Relaxed structures from a DFT study of Al substituting for Ni at the asymmetric 52.2° grain boundary (3 -4 0)/(2 -11 10) (Σ75) in CsCl-type NiAl

They can include metastable forms and reference structures, such as a clean host or a free molecule. Learned potentials proposed many of the starting structures, and made any amorphous part.

A form of the boundary (Al161Ni153), relaxed in r2SCAN:
314
Lattice="8.5913 0 -0.0068 -2.8638 14.3188 0.0091 2.0995 -1.152 30.7808" pbc="T T T"
Al 0 0 0
Al 2.869 -0.001 -0.004
Al 5.699 0.015 -0.003
Ni -1.433 12.318 0.239
Ni 1.427 12.311 0.239
Ni 4.285 12.318 0.241
Al -0.012 10.311 0.623
Al 2.868 10.311 0.63
Al 5.718 10.315 0.622
Ni 4.3 8.317 0.945
Ni -1.427 8.3 0.959
Ni 1.425 8.321 0.973
Al 0.013 6.297 1.09
Al 2.867 6.305 1.093
Al 5.736 6.3 1.082
Ni 1.453 4.288 1.342
Ni 4.298 4.294 1.35
Ni 7.162 4.295 1.346
Al -0.001 2.294 1.725
Al 2.867 2.293 1.749
Al 5.723 2.297 1.75
Ni 1.424 0.308 2.029
Ni 4.295 0.278 2.045
Ni 7.131 0.306 2.033
Al -0.022 12.606 2.243
Al 2.852 12.596 2.235
Al 5.708 12.615 2.248
Ni -1.468 10.612 2.61
Ni 1.424 10.587 2.591
Ni 4.319 10.603 2.652
Al -0.003 8.599 3.007
Al 2.869 8.614 2.965
Al 5.76 8.619 2.975
Ni 1.434 6.597 3.122
Ni 4.331 6.626 3.074
Ni 7.189 6.57 3.093
Al 0.041 4.57 3.306
Al 2.911 4.582 3.334
Al 5.724 4.587 3.32
Ni 1.393 2.566 3.768
Ni 4.298 2.611 3.798
Ni 7.185 2.601 3.762
Al 2.867 0.627 4.038
Al 8.528 0.624 4.014
Al 5.683 0.629 4.082
Ni -1.477 12.94 4.218
Ni 1.411 12.868 4.183
Ni 4.24 12.935 4.197
Al -0.064 10.891 4.527
Al 2.887 10.893 4.583
Al 5.688 10.873 4.695
Al 2.921 6.821 5.06
Al 5.788 6.9 5.087
Ni 4.324 8.843 5.069
Ni 1.517 4.807 5.19
Ni 7.194 4.818 5.159
Al 0.01 6.807 5.197
Ni -1.377 8.945 5.191
Ni 1.485 8.87 5.159
Ni 4.378 4.888 5.333
Al 5.753 2.963 5.743
Al 2.821 2.832 5.767
Ni 1.286 0.907 5.988
Al -0.051 2.952 6.046
Al 5.635 13.218 6.122
Ni 7.057 0.907 6.171
Ni 4.314 1.103 6.247
Al 2.733 13.226 6.198
Al -0.055 13.377 6.155
Ni 1.305 11.332 6.306
Ni -1.407 11.304 6.552
Al 3.027 9.564 7.033
Ni 4.254 6.806 7.116
Ni 0.256 5.145 7.182
Al 6.427 5.504 7.211
Al 2.811 4.888 7.296
Al 5.83 8.747 7.279
Al 0.2 9.57 7.287
Al 1.674 7.208 7.372
Ni -0.736 7.481 7.453
Al 5.089 11.212 7.936
Al 2.26 0.849 8.241
Ni 2.751 11.771 8.184
Ni -1.998 13.177 8.243
Ni 8.425 1.42 8.333
Al 0.236 12.124 8.309
Al 4.122 13.777 8.33
Ni 4.512 -0.134 8.361
Al 5.905 1.99 8.371
Ni 3.531 2.864 8.557
Al 1.061 3.487 8.743
Ni 7.226 4.053 8.948
Al 4.792 4.839 9.075
Ni 6.074 6.897 9.222
Al 0.024 6.122 9.289
Al 3.729 7.505 9.339
Ni 1.39 8.277 9.467
Al -0.967 8.778 9.606
Ni 5.308 9.479 9.731
Al 2.966 10.131 9.849
Al 6.831 11.44 10.006
Ni 0.6 10.683 10.06
Ni 4.471 12.123 10.128
Ni -0.308 13.464 10.249
Al 8.774 -0.148 10.327
Al 2.062 12.755 10.26
Ni 6.349 0.467 10.413
Al 3.975 1.15 10.425
Ni 1.601 1.855 10.476
Al 7.781 2.429 10.624
Ni 5.401 3.11 10.672
Al 2.955 3.87 10.807
Ni 0.517 4.476 11.025
Al 6.725 5.178 11.072
Ni 4.362 5.906 11.209
Al 1.965 6.503 11.232
Ni -0.419 7.148 11.425
Al 5.803 7.849 11.505
Ni 3.438 8.502 11.585
Al 1.039 9.112 11.775
Ni 7.258 9.828 11.817
Al 4.868 10.509 11.921
Ni 2.462 11.132 12.053
Al 0.086 11.854 12.113
Ni 6.288 12.53 12.147
Ni 4.365 -0.46 12.343
Al 3.909 13.175 12.272
Al 2.008 0.222 12.405
Ni 8.199 0.862 12.499
Al 5.818 1.531 12.58
Ni 3.443 2.221 12.616
Al 1.062 2.848 12.764
Ni 7.259 3.513 12.84
Al 4.866 4.197 12.938
Ni 2.478 4.875 13.045
Al 0.081 5.529 13.204
Ni 6.27 6.21 13.274
Al 3.896 6.889 13.409
Ni 1.525 7.513 13.513
Al 7.714 8.207 13.618
Ni 5.331 8.898 13.708
Al 2.94 9.532 13.826
Ni 0.543 10.222 13.917
Al 6.754 10.903 13.988
Ni 4.354 11.546 14.095
Al 1.979 12.226 14.19
Ni -0.406 12.916 14.262
Al 5.803 13.557 14.338
Ni 6.272 -0.101 14.429
Al 3.901 0.598 14.507
Ni 1.508 1.238 14.611
Al 7.725 1.901 14.687
Ni 5.361 2.592 14.766
Al 2.961 3.246 14.856
Ni 0.573 3.889 14.987
Al 6.778 4.587 15.068
Ni 4.395 5.25 15.164
Al 1.997 5.906 15.288
Ni 8.197 6.591 15.385
Al 5.806 7.276 15.495
Ni 3.408 7.932 15.619
Al 1.025 8.594 15.715
Ni 7.23 9.293 15.796
Al 4.841 9.936 15.928
Ni 2.442 10.59 16.017
Al 0.077 11.281 16.096
Ni 6.295 11.943 16.172
Al 3.902 12.583 16.276
Al 2 -0.375 16.445
Ni 1.531 13.282 16.354
Ni 8.209 0.266 16.521
Al 5.824 0.956 16.593
Ni 3.448 1.636 16.688
Al 1.049 2.278 16.795
Ni 7.26 2.96 16.866
Al 4.863 3.649 16.957
Ni 2.472 4.284 17.075
Al 0.089 4.974 17.165
Ni 6.278 5.668 17.27
Al 3.907 6.292 17.374
Ni 1.533 6.972 17.509
Al 7.722 7.652 17.579
Ni 5.324 8.306 17.738
Al 2.937 8.985 17.845
Ni 0.544 9.668 17.944
Al 6.74 10.333 18.019
Ni 4.36 10.961 18.167
Al 1.985 11.651 18.203
Ni -0.396 12.32 18.284
Ni 6.301 -0.678 18.431
Al 5.795 12.959 18.378
Al 3.894 0.007 18.511
Ni 1.514 0.651 18.636
Al 7.716 1.328 18.67
Ni 5.34 2.049 18.73
Al 2.935 2.673 18.862
Ni 0.545 3.353 18.966
Al 6.764 4.069 19.008
Ni 4.365 4.679 19.198
Al 1.999 5.332 19.278
Ni 8.221 6.033 19.358
Al 5.838 6.679 19.551
Ni 3.441 7.276 19.574
Al 1.078 8.003 19.711
Ni 7.286 8.706 19.758
Al 4.847 9.311 19.976
Ni 2.402 10.071 20.111
Al 0.022 10.753 20.159
Ni 6.202 11.326 20.307
Al 3.828 12.031 20.358
Ni 1.454 12.715 20.37
Ni 8.111 -0.283 20.534
Al 5.741 0.426 20.523
Al -0.971 13.33 20.456
Ni 3.331 1.059 20.655
Ni 7.203 2.499 20.723
Al 0.972 1.742 20.777
Al 4.837 3.05 20.934
Ni 2.495 3.703 21.052
Al 8.77 4.403 21.177
Ni 6.413 4.904 21.316
Al 4.074 5.677 21.444
Al 7.779 7.059 21.494
Ni 1.729 6.284 21.561
Al 3.01 8.343 21.708
Ni 0.577 9.128 21.835
Al 6.742 9.695 22.04
Ni 4.272 10.317 22.226
Al 1.898 11.191 22.412
Ni 3.291 13.315 22.422
Al 3.681 -0.596 22.453
Ni 9.8 0.004 22.54
Al 7.567 1.058 22.474
Ni -0.622 11.761 22.45
Al 5.543 12.333 22.542
Ni 5.052 1.41 22.599
Al 2.714 1.969 22.847
Ni 8.539 5.701 23.33
Al 6.129 5.973 23.411
Al 7.603 3.611 23.496
Al 1.973 4.434 23.504
Al 4.992 8.293 23.487
Al 1.375 7.677 23.572
Ni 7.547 8.037 23.601
Al 4.776 3.617 23.75
Ni 3.549 6.376 23.667
Ni 9.21 1.877 24.231
Ni 6.498 1.849 24.477
Ni 3.489 12.078 24.536
Al 7.858 -0.195 24.628
Al 5.07 -0.045 24.585
Ni 0.746 12.274 24.612
Al 2.168 -0.037 24.661
Al 7.854 10.23 24.737
Ni 6.517 12.274 24.795
Al 2.05 10.219 25.04
Al 4.982 10.35 25.016
Ni 3.425 8.294 25.45
Ni 9.18 4.237 25.592
Ni 6.317 4.312 25.624
Al 7.792 6.374 25.586
Ni 0.609 8.363 25.624
Ni 6.286 8.375 25.593
Ni 3.479 4.338 25.714
Al 2.015 6.281 25.696
Al 4.882 6.361 25.723
Al 2.115 2.309 26.088
Al 4.916 2.289 26.2
Al 7.867 2.29 26.256
Ni 3.563 0.246 26.586
Ni 9.28 0.241 26.565
Ni 6.392 0.314 26.6
Al 2.119 12.552 26.701
Al 4.936 12.554 26.745
Al -0.726 12.558 26.769
Ni 0.618 10.58 27.021
Ni 3.505 10.57 26.985
Ni 6.41 10.616 27.015
Al 4.891 8.599 27.449
Al 2.079 8.594 27.463
Al 7.762 8.611 27.477
Ni 0.614 6.611 27.69
Ni 3.472 6.556 27.71
Ni 6.369 6.585 27.661
Al 2.043 4.563 27.808
Al 4.934 4.568 27.818
Al 7.805 4.582 27.776
Ni 3.484 2.578 28.131
Ni 6.379 2.595 28.192
Ni 9.271 2.569 28.173
Al 2.094 0.566 28.535
Al 4.951 0.586 28.548
Al 7.825 0.576 28.54
Ni 0.672 12.876 28.75
Ni 3.508 12.903 28.738
Ni 6.379 12.873 28.754
Al 2.08 10.885 29.033
Al 4.935 10.889 29.034
Al 7.804 10.887 29.058
Ni 0.64 8.887 29.437
Ni 3.504 8.888 29.433
Ni 6.35 8.894 29.441
Al 2.067 6.882 29.701
Al 4.936 6.877 29.69
Al 7.79 6.885 29.693
Ni 3.503 4.865 29.838
Ni 6.378 4.861 29.81
Ni 9.23 4.881 29.824
Al 2.085 2.867 30.161
Al 4.935 2.871 30.153
Al 7.815 2.871 30.16
Ni 3.518 0.864 30.542
Ni 6.375 0.87 30.544
Ni 9.236 0.864 30.544

A form of the boundary (Al161Ni153), relaxed in r2SCAN:
314
Lattice="8.5913 0 -0.0091 -2.8638 14.3188 0.0045 2.1141 -1.1472 30.7819" pbc="T T T"
Al 0 0 0
Al 2.868 -0.001 0
Al 5.69 0.004 -0.002
Ni -1.433 12.318 0.239
Ni 1.428 12.311 0.24
Ni 4.286 12.317 0.242
Al -0.013 10.311 0.623
Al 2.868 10.311 0.63
Al 5.719 10.315 0.622
Ni 4.3 8.317 0.944
Ni -1.427 8.3 0.958
Ni 1.425 8.321 0.971
Al 0.013 6.297 1.091
Al 2.867 6.305 1.093
Al 5.736 6.3 1.083
Ni 1.453 4.288 1.341
Ni 4.298 4.294 1.349
Ni 7.162 4.295 1.347
Al -0.001 2.295 1.725
Al 2.868 2.292 1.749
Al 5.723 2.296 1.749
Ni 1.424 0.309 2.029
Ni 4.295 0.278 2.046
Ni 7.131 0.306 2.034
Al -0.023 12.606 2.243
Al 2.852 12.597 2.235
Al 5.709 12.615 2.248
Ni -1.468 10.612 2.61
Ni 1.424 10.587 2.591
Ni 4.319 10.604 2.65
Al -0.002 8.599 3.006
Al 2.869 8.614 2.964
Al 5.76 8.618 2.975
Ni 1.435 6.597 3.123
Ni 4.33 6.626 3.074
Ni 7.189 6.57 3.093
Al 0.041 4.569 3.307
Al 2.912 4.581 3.333
Al 5.724 4.587 3.32
Ni 1.394 2.566 3.768
Ni 4.299 2.611 3.796
Ni 7.183 2.601 3.761
Al 2.868 0.627 4.038
Al 8.528 0.624 4.015
Al 5.684 0.629 4.083
Ni -1.478 12.94 4.219
Ni 1.412 12.867 4.183
Ni 4.241 12.936 4.199
Al -0.064 10.891 4.526
Al 2.888 10.893 4.582
Al 5.687 10.873 4.695
Al 2.921 6.821 5.061
Al 5.787 6.899 5.087
Ni 4.323 8.842 5.068
Ni 1.519 4.805 5.19
Ni 7.193 4.817 5.159
Al 0.011 6.806 5.198
Ni -1.38 8.943 5.187
Ni 1.486 8.87 5.156
Ni 4.378 4.887 5.334
Al 5.752 2.961 5.743
Al 2.824 2.833 5.767
Ni 1.291 0.908 5.987
Al -0.05 2.951 6.046
Al 5.637 13.221 6.124
Ni 7.056 0.906 6.173
Al 2.734 13.225 6.198
Al -0.053 13.374 6.155
Ni 4.313 1.103 6.252
Ni 1.306 11.331 6.306
Ni -1.407 11.305 6.55
Al 3.025 9.565 7.031
Ni 4.255 6.803 7.117
Ni 0.258 5.142 7.182
Al 6.428 5.502 7.211
Al 2.811 4.887 7.298
Al 5.83 8.743 7.28
Al 0.196 9.567 7.274
Al 1.676 7.208 7.375
Ni -0.734 7.479 7.455
Al 5.09 11.209 7.936
Al 2.26 0.845 8.242
Ni 2.752 11.769 8.185
Ni -1.998 13.172 8.247
Ni 8.426 1.417 8.331
Al 0.237 12.119 8.309
Al 4.123 13.775 8.331
Ni 4.513 -0.136 8.361
Al 5.905 1.989 8.372
Ni 3.531 2.861 8.558
Al 1.063 3.484 8.743
Ni 7.227 4.05 8.948
Al 4.794 4.836 9.075
Ni 6.077 6.894 9.223
Al 0.027 6.119 9.289
Al 3.732 7.5 9.34
Ni 1.394 8.271 9.473
Al -0.963 8.777 9.604
Ni 5.313 9.477 9.733
Al 2.969 10.128 9.848
Al 6.834 11.436 10.008
Ni 0.605 10.682 10.062
Ni 4.475 12.12 10.127
Ni -0.305 13.46 10.249
Al 8.776 -0.151 10.328
Al 2.064 12.753 10.26
Ni 6.35 0.464 10.415
Al 3.976 1.148 10.426
Ni 1.602 1.853 10.475
Al 7.782 2.426 10.625
Ni 5.403 3.107 10.673
Al 2.958 3.867 10.808
Ni 0.519 4.473 11.025
Al 6.728 5.175 11.072
Ni 4.365 5.903 11.21
Al 1.968 6.499 11.233
Ni -0.416 7.146 11.423
Al 5.807 7.846 11.505
Ni 3.441 8.499 11.585
Al 1.042 9.109 11.777
Ni 7.261 9.824 11.818
Al 4.871 10.506 11.922
Ni 2.465 11.13 12.053
Al 0.089 11.851 12.114
Ni 6.292 12.527 12.149
Al 3.912 13.171 12.273
Al 2.01 0.219 12.405
Ni 1.504 13.857 12.352
Ni 8.201 0.858 12.499
Al 5.821 1.528 12.581
Ni 3.445 2.218 12.618
Al 1.065 2.845 12.765
Ni 7.261 3.51 12.841
Al 4.869 4.194 12.939
Ni 2.481 4.872 13.046
Al 0.083 5.526 13.204
Ni 6.273 6.207 13.274
Al 3.898 6.886 13.41
Ni 1.527 7.509 13.515
Al 7.717 8.204 13.619
Ni 5.334 8.894 13.708
Al 2.943 9.529 13.826
Ni 0.546 10.219 13.918
Al 6.757 10.9 13.989
Ni 4.357 11.543 14.095
Al 1.982 12.223 14.19
Ni -0.404 12.912 14.262
Al 5.806 13.554 14.339
Ni 6.275 -0.104 14.43
Al 3.903 0.594 14.508
Ni 1.511 1.235 14.61
Al 7.728 1.897 14.687
Ni 5.363 2.588 14.767
Al 2.964 3.242 14.857
Ni 0.576 3.885 14.988
Al 6.781 4.584 15.069
Ni 4.398 5.247 15.165
Al 2 5.902 15.289
Ni 8.2 6.587 15.383
Al 5.809 7.272 15.495
Ni 3.411 7.928 15.619
Al 1.028 8.591 15.716
Ni 7.233 9.29 15.796
Al 4.844 9.933 15.927
Ni 2.446 10.587 16.017
Al 0.081 11.278 16.097
Ni 6.298 11.94 16.174
Al 3.905 12.58 16.277
Al 2.003 -0.379 16.445
Ni 1.534 13.279 16.354
Ni 8.213 0.263 16.522
Al 5.827 0.952 16.594
Ni 3.452 1.632 16.689
Al 1.052 2.275 16.796
Ni 7.263 2.956 16.866
Al 4.866 3.646 16.958
Ni 2.475 4.281 17.076
Al 0.092 4.971 17.166
Ni 6.282 5.665 17.269
Al 3.911 6.289 17.375
Ni 1.536 6.968 17.51
Al 7.726 7.648 17.58
Ni 5.328 8.303 17.739
Al 2.94 8.981 17.846
Ni 0.548 9.665 17.944
Al 6.744 10.329 18.02
Ni 4.364 10.957 18.166
Al 1.988 11.647 18.203
Ni -0.392 12.317 18.286
Ni 6.305 -0.682 18.433
Al 5.799 12.955 18.38
Al 3.897 0.003 18.512
Ni 1.517 0.648 18.636
Al 7.72 1.324 18.67
Ni 5.344 2.045 18.731
Al 2.938 2.669 18.862
Ni 0.548 3.35 18.967
Al 6.767 4.065 19.008
Ni 4.368 4.675 19.2
Al 2.002 5.329 19.279
Ni 8.225 6.028 19.361
Al 5.84 6.676 19.551
Ni 3.444 7.272 19.574
Al 1.081 8 19.712
Ni 7.29 8.702 19.759
Al 4.851 9.307 19.977
Ni 2.406 10.067 20.111
Al 0.027 10.749 20.159
Ni 6.207 11.322 20.309
Al 3.833 12.027 20.358
Ni 1.459 12.711 20.369
Ni 8.114 -0.285 20.536
Al 5.745 0.422 20.524
Al -0.967 13.326 20.456
Ni 3.334 1.055 20.657
Ni 7.203 2.493 20.722
Al 0.974 1.738 20.776
Al 4.84 3.047 20.936
Ni 2.496 3.698 21.051
Al 8.772 4.397 21.18
Ni 6.415 4.903 21.311
Al 4.077 5.675 21.445
Al 7.782 7.056 21.495
Ni 1.732 6.281 21.561
Al 3.014 8.339 21.709
Ni 0.581 9.125 21.836
Al 6.746 9.691 22.041
Ni 4.278 10.313 22.226
Al 1.904 11.186 22.413
Ni 3.296 13.311 22.423
Al 3.686 -0.601 22.453
Ni 9.807 0.003 22.537
Al 7.572 1.056 22.476
Ni -0.617 11.758 22.453
Al 5.549 12.33 22.543
Ni 5.057 1.405 22.599
Al 2.719 1.966 22.848
Ni 8.543 5.696 23.329
Al 6.133 5.967 23.41
Al 7.613 3.608 23.51
Al 1.979 4.431 23.504
Al 4.997 8.287 23.486
Al 1.381 7.673 23.573
Ni 7.551 8.033 23.602
Ni 3.554 6.372 23.668
Al 4.784 3.61 23.753
Ni 9.216 1.87 24.234
Ni 6.503 1.843 24.478
Ni 3.496 12.072 24.532
Al 7.862 -0.2 24.629
Al 5.075 -0.051 24.586
Ni 0.753 12.269 24.611
Al 2.172 -0.046 24.66
Al 7.859 10.224 24.738
Ni 6.518 12.267 24.798
Al 2.057 10.214 25.041
Al 4.985 10.342 25.017
Ni 3.431 8.288 25.45
Ni 9.189 4.231 25.597
Ni 6.323 4.305 25.628
Al 7.798 6.369 25.586
Ni 0.616 8.357 25.625
Ni 6.29 8.37 25.595
Ni 3.486 4.333 25.716
Al 2.022 6.276 25.697
Al 4.888 6.354 25.723
Al 2.122 2.302 26.09
Al 4.921 2.282 26.203
Al 7.873 2.284 26.258
Ni 3.568 0.239 26.585
Ni 9.287 0.234 26.565
Ni 6.397 0.307 26.602
Al 2.125 12.546 26.701
Al 4.941 12.547 26.746
Al -0.719 12.551 26.769
Ni 0.625 10.574 27.023
Ni 3.51 10.564 26.989
Ni 6.415 10.609 27.017
Al 2.085 8.588 27.464
Al 4.897 8.593 27.451
Al 7.768 8.605 27.477
Ni 3.479 6.549 27.71
Ni 0.62 6.605 27.691
Ni 6.374 6.578 27.662
Al 2.049 4.556 27.81
Al 4.94 4.561 27.821
Al 7.811 4.576 27.778
Ni 3.49 2.571 28.134
Ni 6.385 2.588 28.193
Ni 9.277 2.563 28.175
Al 2.1 0.559 28.536
Al 4.957 0.578 28.549
Al 7.832 0.569 28.541
Ni 3.514 12.897 28.738
Ni 0.678 12.869 28.75
Ni 6.385 12.866 28.755
Al 2.086 10.878 29.035
Al 4.941 10.882 29.036
Al 7.81 10.88 29.059
Ni 0.647 8.879 29.437
Ni 3.511 8.88 29.435
Ni 6.356 8.887 29.443
Al 2.073 6.875 29.701
Al 4.942 6.87 29.691
Al 7.796 6.878 29.693
Ni 3.509 4.858 29.84
Ni 6.384 4.854 29.813
Ni 9.236 4.875 29.827
Al 2.09 2.86 30.163
Al 4.941 2.864 30.154
Al 7.822 2.864 30.161
Ni 3.523 0.858 30.543
Ni 6.381 0.863 30.544
Ni 9.242 0.857 30.546
